Relaxed crystal structures

LaZnO2 (P4/mmm), relaxed in r2SCAN:
{"group": "P4/mmm", "cell": {"a": 4.037, "c": 3.405}, "sites": [["La", "1a", 0, 0, 0], ["Zn", "1d", 0.5, 0.5, 0.5], ["O", "2e", 0, 0.5, 0.5]]}

LaZnO2 (P-3m1), relaxed in r2SCAN:
{"group": "P-3m1", "cell": {"a": 3.94, "c": 11.635}, "sites": [["La", "2d", "1/3", "2/3", 0.1337], ["O", "2d", "1/3", "2/3", 0.9251], ["O", "2c", 0, 0, 0.2505], ["Zn", "2c", 0, 0, 0.4017]]}

LaZnO2 (P4mm), relaxed in r2SCAN:
{"group": "P4mm", "cell": {"a": 4.064, "c": 71.758}, "sites": [["La", "1b", 0.5, 0.5, 0.0255], ["La", "1b", 0.5, 0.5, 0.1467], ["La", "1b", 0.5, 0.5, 0.198], ["La", "1b", 0.5, 0.5, 0.3198], ["La", "1b", 0.5, 0.5, 0.3711], ["La", "1b", 0.5, 0.5, 0.493], ["La", "1b", 0.5, 0.5, 0.5444], ["La", "1b", 0.5, 0.5, 0.6662], ["La", "1b", 0.5, 0.5, 0.7176], ["La", "1b", 0.5, 0.5, 0.8395], ["La", "1a", 0, 0, 0.0603], ["La", "1a", 0, 0, 0.1114], ["La", "1a", 0, 0, 0.2332], ["La", "1a", 0, 0, 0.2845], ["La", "1a", 0, 0, 0.4064], ["La", "1a", 0, 0, 0.4577], ["La", "1a", 0, 0, 0.5796], ["La", "1a", 0, 0, 0.631], ["La", "1a", 0, 0, 0.7528], ["La", "1a", 0, 0, 0.8042], ["Zn", "1b", 0.5, 0.5, 0.0855], ["Zn", "1a", 0, 0, 0.1721], ["Zn", "1b", 0.5, 0.5, 0.2587], ["Zn", "1a", 0, 0, 0.3453], ["Zn", "1b", 0.5, 0.5, 0.432], ["Zn", "1a", 0, 0, 0.5186], ["Zn", "1b", 0.5, 0.5, 0.6052], ["Zn", "1a", 0, 0, 0.6918], ["Zn", "1b", 0.5, 0.5, 0.7785], ["Zn", "1a", 0, 0, 0.8642], ["Zn", "2c", 0.5, 0, 0.8908], ["Zn", "1a", 0, 0, 0.9132], ["Zn", "1b", 0.5, 0.5, 0.9133], ["Zn", "2c", 0.5, 0, 0.9379], ["Zn", "1a", 0, 0, 0.9622], ["Zn", "1b", 0.5, 0.5, 0.9625], ["Zn", "2c", 0.5, 0, 0.9868], ["O", "2c", 0.5, 0, 0.0419], ["O", "2c", 0.5, 0, 0.0849], ["O", "2c", 0.5, 0, 0.1287], ["O", "2c", 0.5, 0, 0.1718], ["O", "2c", 0.5, 0, 0.2153], ["O", "2c", 0.5, 0, 0.2585], ["O", "2c", 0.5, 0, 0.302], ["O", "2c", 0.5, 0, 0.3452], ["O", "2c", 0.5, 0, 0.3886], ["O", "2c", 0.5, 0, 0.4318], ["O", "2c", 0.5, 0, 0.4752], ["O", "2c", 0.5, 0, 0.5184], ["O", "2c", 0.5, 0, 0.5618], ["O", "2c", 0.5, 0, 0.6051], ["O", "2c", 0.5, 0, 0.6485], ["O", "2c", 0.5, 0, 0.6917], ["O", "2c", 0.5, 0, 0.7351], ["O", "2c", 0.5, 0, 0.7783], ["O", "2c", 0.5, 0, 0.8217], ["O", "2c", 0.5, 0, 0.8635]]}

LaZnO2 (C2/m), relaxed in r2SCAN:
{"group": "C2/m", "cell": {"a": 6.872, "b": 3.84, "c": 11.724, "beta": 108.38}, "sites": [["La", "4i", 0.4102, 0, 0.1415], ["O", "4i", 0.2943, 0, 0.9215], ["O", "4i", 0.1403, 0, 0.2636], ["Zn", "4i", 0.2182, 0, 0.4235]]}

LaZnO2 (P-1), relaxed in r2SCAN:
{"group": "P-1", "cell": {"a": 3.796, "b": 6.824, "c": 6.016, "alpha": 112.49, "beta": 89.85, "gamma": 88.37}, "sites": [["La", "2i", 0.2483, 0.7402, 0.4848], ["Zn", "2i", 0.1786, 0.1446, 0.0014], ["O", "2i", 0.2662, 0.3656, 0.3072], ["O", "2i", 0.2618, 0.1634, 0.6942]]}

LaZnO2 (Pmm2), relaxed in r2SCAN:
{"group": "Pmm2", "cell": {"a": 4.044, "b": 4.056, "c": 73.143}, "sites": [["La", "1d", 0.5, 0.5, 0.0256], ["La", "1d", 0.5, 0.5, 0.1464], ["La", "1d", 0.5, 0.5, 0.1973], ["La", "1d", 0.5, 0.5, 0.3178], ["La", "1d", 0.5, 0.5, 0.3686], ["La", "1d", 0.5, 0.5, 0.489], ["La", "1d", 0.5, 0.5, 0.5399], ["La", "1d", 0.5, 0.5, 0.6604], ["La", "1d", 0.5, 0.5, 0.7113], ["La", "1d", 0.5, 0.5, 0.832], ["La", "1a", 0, 0, 0.0605], ["La", "1a", 0, 0, 0.1116], ["La", "1a", 0, 0, 0.2321], ["La", "1a", 0, 0, 0.283], ["La", "1a", 0, 0, 0.4034], ["La", "1a", 0, 0, 0.4543], ["La", "1a", 0, 0, 0.5747], ["La", "1a", 0, 0, 0.6256], ["La", "1a", 0, 0, 0.7461], ["La", "1a", 0, 0, 0.7971], ["Zn", "1d", 0.5, 0.5, 0.0861], ["Zn", "1a", 0, 0, 0.172], ["Zn", "1d", 0.5, 0.5, 0.2577], ["Zn", "1a", 0, 0, 0.3433], ["Zn", "1d", 0.5, 0.5, 0.429], ["Zn", "1a", 0, 0, 0.5146], ["Zn", "1d", 0.5, 0.5, 0.6003], ["Zn", "1a", 0, 0, 0.686], ["Zn", "1d", 0.5, 0.5, 0.7718], ["Zn", "1a", 0, 0, 0.8608], ["Zn", "1c", 0.5, 0, 0.8827], ["Zn", "1b", 0, 0.5, 0.8818], ["Zn", "1a", 0, 0, 0.9062], ["Zn", "1d", 0.5, 0.5, 0.9057], ["Zn", "1c", 0.5, 0, 0.931], ["Zn", "1b", 0, 0.5, 0.9298], ["Zn", "1a", 0, 0, 0.9549], ["Zn", "1d", 0.5, 0.5, 0.955], ["Zn", "1b", 0, 0.5, 0.9808], ["Zn", "1c", 0.5, 0, 0.9765], ["O", "1b", 0, 0.5, 0.0056], ["O", "1c", 0.5, 0, 0.8536], ["O", "1c", 0.5, 0, 0.0409], ["O", "1b", 0, 0.5, 0.0456], ["O", "1c", 0.5, 0, 0.0835], ["O", "1b", 0, 0.5, 0.0891], ["O", "1c", 0.5, 0, 0.1278], ["O", "1b", 0, 0.5, 0.1306], ["O", "1c", 0.5, 0, 0.1699], ["O", "1b", 0, 0.5, 0.1745], ["O", "1c", 0.5, 0, 0.2136], ["O", "1b", 0, 0.5, 0.2163], ["O", "1c", 0.5, 0, 0.2557], ["O", "1b", 0, 0.5, 0.26], ["O", "1c", 0.5, 0, 0.2994], ["O", "1b", 0, 0.5, 0.3018], ["O", "1c", 0.5, 0, 0.3414], ["O", "1b", 0, 0.5, 0.3456], ["O", "1c", 0.5, 0, 0.385], ["O", "1b", 0, 0.5, 0.3875], ["O", "1c", 0.5, 0, 0.4271], ["O", "1b", 0, 0.5, 0.4313], ["O", "1c", 0.5, 0, 0.4707], ["O", "1b", 0, 0.5, 0.4731], ["O", "1c", 0.5, 0, 0.5127], ["O", "1b", 0, 0.5, 0.5169], ["O", "1c", 0.5, 0, 0.5562], ["O", "1b", 0, 0.5, 0.5588], ["O", "1c", 0.5, 0, 0.5984], ["O", "1b", 0, 0.5, 0.6026], ["O", "1c", 0.5, 0, 0.642], ["O", "1b", 0, 0.5, 0.6444], ["O", "1c", 0.5, 0, 0.6839], ["O", "1b", 0, 0.5, 0.6884], ["O", "1c", 0.5, 0, 0.7274], ["O", "1b", 0, 0.5, 0.7304], ["O", "1c", 0.5, 0, 0.7693], ["O", "1b", 0, 0.5, 0.7747], ["O", "1c", 0.5, 0, 0.8129], ["O", "1b", 0, 0.5, 0.8168]]}

LaZnO2 (P4/nmm), relaxed in r2SCAN:
{"group": "P4/nmm", "origin": 2, "cell": {"a": 4.003, "c": 72.577}, "sites": [["La", "2c", 0.25, 0.25, 0.0176], ["La", "2c", 0.25, 0.25, 0.1903], ["La", "2c", 0.25, 0.25, 0.3629], ["La", "2c", 0.25, 0.25, 0.0663], ["La", "2c", 0.25, 0.25, 0.239], ["La", "2c", 0.25, 0.25, 0.4116], ["La", "2c", 0.25, 0.25, 0.8936], ["La", "2c", 0.25, 0.25, 0.721], ["La", "2c", 0.25, 0.25, 0.8449], ["La", "2c", 0.25, 0.25, 0.6722], ["Zn", "2c", 0.25, 0.25, 0.9536], ["Zn", "2c", 0.25, 0.25, 0.7809], ["Zn", "2c", 0.25, 0.25, 0.6082], ["Zn", "2c", 0.25, 0.25, 0.1263], ["Zn", "2c", 0.25, 0.25, 0.299], ["Zn", "2c", 0.25, 0.25, 0.5529], ["Zn", "2c", 0.25, 0.25, 0.4537], ["Zn", "4f", 0.75, 0.25, 0.4753], ["Zn", "2c", 0.25, 0.25, 0.4989], ["O", "2c", 0.25, 0.25, 0.9253], ["O", "2c", 0.25, 0.25, 0.7526], ["O", "2c", 0.25, 0.25, 0.5803], ["O", "2c", 0.25, 0.25, 0.098], ["O", "2c", 0.25, 0.25, 0.2707], ["O", "4f", 0.75, 0.25, 0.0437], ["O", "4f", 0.75, 0.25, 0.2164], ["O", "4f", 0.75, 0.25, 0.3891], ["O", "4f", 0.75, 0.25, 0.129], ["O", "4f", 0.75, 0.25, 0.3016], ["O", "4f", 0.75, 0.25, 0.1727], ["O", "4f", 0.75, 0.25, 0.3454], ["O", "2a", 0.75, 0.25, 0]]}

LaZnO2 (P21/m), relaxed in r2SCAN:
{"group": "P2_1/m", "cell": {"a": 4.018, "b": 4.019, "c": 72.494, "beta": 91.2}, "sites": [["La", "2e", 0.0482, 0.25, 0.088], ["La", "2e", 0.115, 0.25, 0.1374], ["La", "2e", 0.1604, 0.25, 0.2612], ["La", "2e", 0.1786, 0.25, 0.3099], ["La", "2e", 0.2251, 0.25, 0.4338], ["La", "2e", 0.2434, 0.25, 0.4825], ["La", "2e", 0.2899, 0.25, 0.6063], ["La", "2e", 0.3082, 0.25, 0.655], ["La", "2e", 0.3546, 0.25, 0.7788], ["La", "2e", 0.3732, 0.25, 0.8275], ["Zn", "2e", 0.1379, 0.25, 0.2014], ["Zn", "2e", 0.2026, 0.25, 0.3739], ["Zn", "2e", 0.2288, 0.25, 0.0457], ["Zn", "2e", 0.252, 0.25, 0.0007], ["Zn", "2e", 0.2674, 0.25, 0.5464], ["Zn", "2e", 0.3322, 0.25, 0.7189], ["Zn", "2e", 0.4108, 0.25, 0.8916], ["Zn", "2e", 0.4332, 0.25, 0.9453], ["Zn", "2e", 0.7411, 0.25, 0.0244], ["Zn", "2e", 0.7633, 0.25, 0.9764], ["O", "2e", 0.1482, 0.25, 0.2296], ["O", "2e", 0.2133, 0.25, 0.4022], ["O", "2e", 0.278, 0.25, 0.5747], ["O", "2e", 0.2829, 0.25, 0.9194], ["O", "2e", 0.343, 0.25, 0.7472], ["O", "2e", 0.5706, 0.25, 0.1089], ["O", "2e", 0.6192, 0.25, 0.1543], ["O", "2e", 0.6367, 0.25, 0.1983], ["O", "2e", 0.6688, 0.25, 0.2837], ["O", "2e", 0.6852, 0.25, 0.3275], ["O", "2e", 0.7016, 0.25, 0.3712], ["O", "2e", 0.7336, 0.25, 0.4563], ["O", "2e", 0.75, 0.25, 0.5], ["O", "2e", 0.7664, 0.25, 0.5437], ["O", "2e", 0.7984, 0.25, 0.6288], ["O", "2e", 0.8148, 0.25, 0.6725], ["O", "2e", 0.8312, 0.25, 0.7162], ["O", "2e", 0.863, 0.25, 0.8009], ["O", "2e", 0.8796, 0.25, 0.8444], ["O", "2e", 0.9054, 0.25, 0.887]]}

LaZnO2 (P-1), relaxed in r2SCAN:
{"group": "P-1", "cell": {"a": 5.678, "b": 5.694, "c": 29.999, "alpha": 89.71, "beta": 95.89, "gamma": 89.43}, "sites": [["La", "2i", 0.2751, 0.484, 0.0484], ["La", "2i", 0.7773, 0.013, 0.0484], ["La", "2i", 0.3378, 0.4867, 0.1673], ["La", "2i", 0.8435, 0.0031, 0.1673], ["La", "2i", 0.391, -0.0158, 0.252], ["La", "2i", 0.8805, 0.5016, 0.2524], ["La", "2i", 0.4401, -0.0062, 0.375], ["La", "2i", 0.9079, 0.5268, 0.3769], ["Zn", "2i", 0.3029, -0.0037, 0.0964], ["Zn", "2i", 0.8017, 0.4976, 0.0964], ["Zn", "2i", 0.3989, 0.5056, 0.3225], ["Zn", "2i", 0.9033, 0.0102, 0.3225], ["Zn", "2i", 0.474, 0.5181, 0.4518], ["Zn", "2i", 0.9597, -0.0021, 0.4516], ["Zn", "2i", 0.3279, 0.1677, 0.4918], ["Zn", "2i", 0.8347, 0.334, 0.4994], ["O", "2i", 0.2627, 0.0595, 0.028], ["O", "2i", 0.7676, 0.4388, 0.028], ["O", "2i", 0.0584, 0.2468, 0.1079], ["O", "2i", 0.5579, 0.2464, 0.1071], ["O", "2i", 0.054, 0.7471, 0.0994], ["O", "2i", 0.5531, 0.7468, 0.0978], ["O", "2i", 0.117, 0.2413, 0.2119], ["O", "2i", 0.6179, 0.2466, 0.2113], ["O", "2i", 0.1102, 0.74, 0.2095], ["O", "2i", 0.6091, 0.7466, 0.2065], ["O", "2i", 0.1116, 0.2998, 0.3263], ["O", "2i", 0.6082, 0.2192, 0.3185], ["O", "2i", 0.1855, 0.7991, 0.317], ["O", "2i", 0.6797, 0.7209, 0.3099], ["O", "2i", 0.4917, 0.5702, 0.3883], ["O", "2i", 0.8761, -0.0551, 0.3883]]}

LaZnO2 (P21/c), relaxed in r2SCAN:
{"group": "P2_1/n", "cell": {"a": 5.861, "b": 12, "c": 3.806, "beta": 88.81}, "sites": [["La", "4e", 0.0913, 0.8594, 0.2638], ["Zn", "4e", 0.4408, 0.0725, 0.3083], ["O", "4e", 0.6428, 0.1968, 0.2229], ["O", "4e", 0.1194, 0.0797, 0.2261]]}

La2ZnO4 (P4/nmm), relaxed in r2SCAN:
{"group": "P4/nmm", "origin": 2, "cell": {"a": 4.014, "c": 12.512}, "sites": [["La", "2c", 0.25, 0.25, 0.1017], ["La", "2c", 0.25, 0.25, 0.384], ["Zn", "2c", 0.25, 0.25, 0.7311], ["O", "4f", 0.75, 0.25, 0.2533], ["O", "2c", 0.25, 0.25, 0.5672], ["O", "2a", 0.75, 0.25, 0]]}

LaZnO2 (P4mm), relaxed in r2SCAN:
{"group": "P4mm", "cell": {"a": 4.016, "c": 72.421}, "sites": [["La", "1a", 0, 0, 0.0176], ["La", "1a", 0, 0, 0.1903], ["La", "1a", 0, 0, 0.3631], ["La", "1a", 0, 0, 0.5358], ["La", "1a", 0, 0, 0.7086], ["La", "1a", 0, 0, 0.0663], ["La", "1a", 0, 0, 0.239], ["La", "1a", 0, 0, 0.4118], ["La", "1a", 0, 0, 0.5845], ["La", "1a", 0, 0, 0.7572], ["La", "1b", 0.5, 0.5, 0.1063], ["La", "1b", 0.5, 0.5, 0.2791], ["La", "1b", 0.5, 0.5, 0.4518], ["La", "1b", 0.5, 0.5, 0.6246], ["La", "1b", 0.5, 0.5, 0.7976], ["La", "1b", 0.5, 0.5, 0.1552], ["La", "1b", 0.5, 0.5, 0.328], ["La", "1b", 0.5, 0.5, 0.5007], ["La", "1b", 0.5, 0.5, 0.6735], ["La", "1b", 0.5, 0.5, 0.9828], ["Zn", "1b", 0.5, 0.5, 0.0463], ["Zn", "1b", 0.5, 0.5, 0.2191], ["Zn", "1b", 0.5, 0.5, 0.3918], ["Zn", "1b", 0.5, 0.5, 0.5646], ["Zn", "1b", 0.5, 0.5, 0.7374], ["Zn", "1a", 0, 0, 0.1261], ["Zn", "1a", 0, 0, 0.2989], ["Zn", "1a", 0, 0, 0.4716], ["Zn", "1a", 0, 0, 0.6444], ["Zn", "1a", 0, 0, 0.8164], ["Zn", "2c", 0.5, 0, 0.846], ["Zn", "1a", 0, 0, 0.8692], ["Zn", "1b", 0.5, 0.5, 0.8688], ["Zn", "2c", 0.5, 0, 0.8938], ["Zn", "1a", 0, 0, 0.9185], ["Zn", "1b", 0.5, 0.5, 0.9191], ["Zn", "2c", 0.5, 0, 0.9446], ["O", "1b", 0.5, 0.5, 0.0745], ["O", "1b", 0.5, 0.5, 0.2473], ["O", "1b", 0.5, 0.5, 0.42], ["O", "1b", 0.5, 0.5, 0.5928], ["O", "1b", 0.5, 0.5, 0.7656], ["O", "1a", 0, 0, 0.0977], ["O", "1a", 0, 0, 0.2705], ["O", "1a", 0, 0, 0.4432], ["O", "1a", 0, 0, 0.616], ["O", "1a", 0, 0, 0.7886], ["O", "2c", 0.5, 0, 0.9998], ["O", "2c", 0.5, 0, 0.1726], ["O", "2c", 0.5, 0, 0.3453], ["O", "2c", 0.5, 0, 0.5181], ["O", "2c", 0.5, 0, 0.6908], ["O", "2c", 0.5, 0, 0.0434], ["O", "2c", 0.5, 0, 0.2162], ["O", "2c", 0.5, 0, 0.3889], ["O", "2c", 0.5, 0, 0.5617], ["O", "2c", 0.5, 0, 0.7344], ["O", "2c", 0.5, 0, 0.1287], ["O", "2c", 0.5, 0, 0.3014], ["O", "2c", 0.5, 0, 0.4741], ["O", "2c", 0.5, 0, 0.6469], ["O", "2c", 0.5, 0, 0.8186]]}

LaZnO2 (Amm2), relaxed in r2SCAN:
{"group": "Amm2", "cell": {"a": 4.017, "b": 4.018, "c": 144.825}, "sites": [["La", "2a", 0, 0, 0.0088], ["La", "2a", 0, 0, 0.0951], ["La", "2a", 0, 0, 0.1815], ["La", "2a", 0, 0, 0.2678], ["La", "2a", 0, 0, 0.3542], ["La", "2a", 0, 0, 0.0331], ["La", "2a", 0, 0, 0.1195], ["La", "2a", 0, 0, 0.2058], ["La", "2a", 0, 0, 0.2922], ["La", "2a", 0, 0, 0.3785], ["La", "2b", 0.5, 0, 0.5532], ["La", "2b", 0.5, 0, 0.6395], ["La", "2b", 0.5, 0, 0.7259], ["La", "2b", 0.5, 0, 0.8122], ["La", "2b", 0.5, 0, 0.8987], ["La", "2b", 0.5, 0, 0.5776], ["La", "2b", 0.5, 0, 0.6639], ["La", "2b", 0.5, 0, 0.7503], ["La", "2b", 0.5, 0, 0.8366], ["La", "2b", 0.5, 0, 0.4915], ["Zn", "2b", 0.5, 0, 0.5232], ["Zn", "2b", 0.5, 0, 0.6095], ["Zn", "2b", 0.5, 0, 0.6959], ["Zn", "2b", 0.5, 0, 0.7822], ["Zn", "2b", 0.5, 0, 0.8686], ["Zn", "2a", 0, 0, 0.0631], ["Zn", "2a", 0, 0, 0.1494], ["Zn", "2a", 0, 0, 0.2357], ["Zn", "2a", 0, 0, 0.3221], ["Zn", "2a", 0, 0, 0.4081], ["Zn", "2b", 0.5, 0, 0.4229], ["Zn", "2a", 0, 0, 0.9229], ["Zn", "2a", 0, 0, 0.4342], ["Zn", "2b", 0.5, 0, 0.9342], ["Zn", "2b", 0.5, 0, 0.4465], ["Zn", "2a", 0, 0, 0.9465], ["Zn", "2a", 0, 0, 0.4588], ["Zn", "2b", 0.5, 0, 0.9588], ["Zn", "2b", 0.5, 0, 0.4698], ["Zn", "2a", 0, 0, 0.9739], ["O", "2b", 0.5, 0, 0.5373], ["O", "2b", 0.5, 0, 0.6236], ["O", "2b", 0.5, 0, 0.71], ["O", "2b", 0.5, 0, 0.7963], ["O", "2b", 0.5, 0, 0.8827], ["O", "2a", 0, 0, 0.0489], ["O", "2a", 0, 0, 0.1352], ["O", "2a", 0, 0, 0.2215], ["O", "2a", 0, 0, 0.3079], ["O", "2a", 0, 0, 0.3942], ["O", "2b", 0.5, 0, 1], ["O", "2a", 0, 0, 0.5], ["O", "2b", 0.5, 0, 0.0863], ["O", "2a", 0, 0, 0.5863], ["O", "2b", 0.5, 0, 0.1726], ["O", "2a", 0, 0, 0.6726], ["O", "2b", 0.5, 0, 0.259], ["O", "2a", 0, 0, 0.759], ["O", "2b", 0.5, 0, 0.3453], ["O", "2a", 0, 0, 0.8453], ["O", "2b", 0.5, 0, 0.0217], ["O", "2a", 0, 0, 0.5217], ["O", "2b", 0.5, 0, 0.1081], ["O", "2a", 0, 0, 0.6081], ["O", "2b", 0.5, 0, 0.1944], ["O", "2a", 0, 0, 0.6944], ["O", "2b", 0.5, 0, 0.2808], ["O", "2a", 0, 0, 0.7808], ["O", "2b", 0.5, 0, 0.3671], ["O", "2a", 0, 0, 0.8671], ["O", "2b", 0.5, 0, 0.0643], ["O", "2a", 0, 0, 0.5643], ["O", "2b", 0.5, 0, 0.1507], ["O", "2a", 0, 0, 0.6507], ["O", "2b", 0.5, 0, 0.237], ["O", "2a", 0, 0, 0.737], ["O", "2b", 0.5, 0, 0.3234], ["O", "2a", 0, 0, 0.8234], ["O", "2b", 0.5, 0, 0.4092], ["O", "2a", 0, 0, 0.9093]]}

LaZnO2 (C2/m), relaxed in r2SCAN:
{"group": "C2/m", "cell": {"a": 19.805, "b": 3.795, "c": 16.823, "beta": 120.26}, "sites": [["La", "2a", 0, 0, 0], ["La", "2c", 0, 0, 0.5], ["La", "4i", 0.0388, 0, 0.2673], ["La", "4i", 0.3277, 0, 0.801], ["La", "4i", 0.3708, 0, 0.2719], ["Zn", "4i", 0.2323, 0, 0.9442], ["Zn", "4i", 0.2881, 0, 0.554], ["Zn", "4i", 0.3053, 0, 0.4182], ["Zn", "4i", 0.3749, 0, 0.0618], ["O", "4i", 0.0392, 0, 0.6608], ["O", "4i", 0.0822, 0, 0.1606], ["O", "4i", 0.2119, 0, 0.8232], ["O", "4i", 0.2532, 0, 0.2879], ["O", "4i", 0.3694, 0, 0.6749], ["O", "4i", 0.4105, 0, 0.4428], ["O", "4i", 0.4127, 0, 0.9779], ["O", "4i", 0.4496, 0, 0.1894]]}
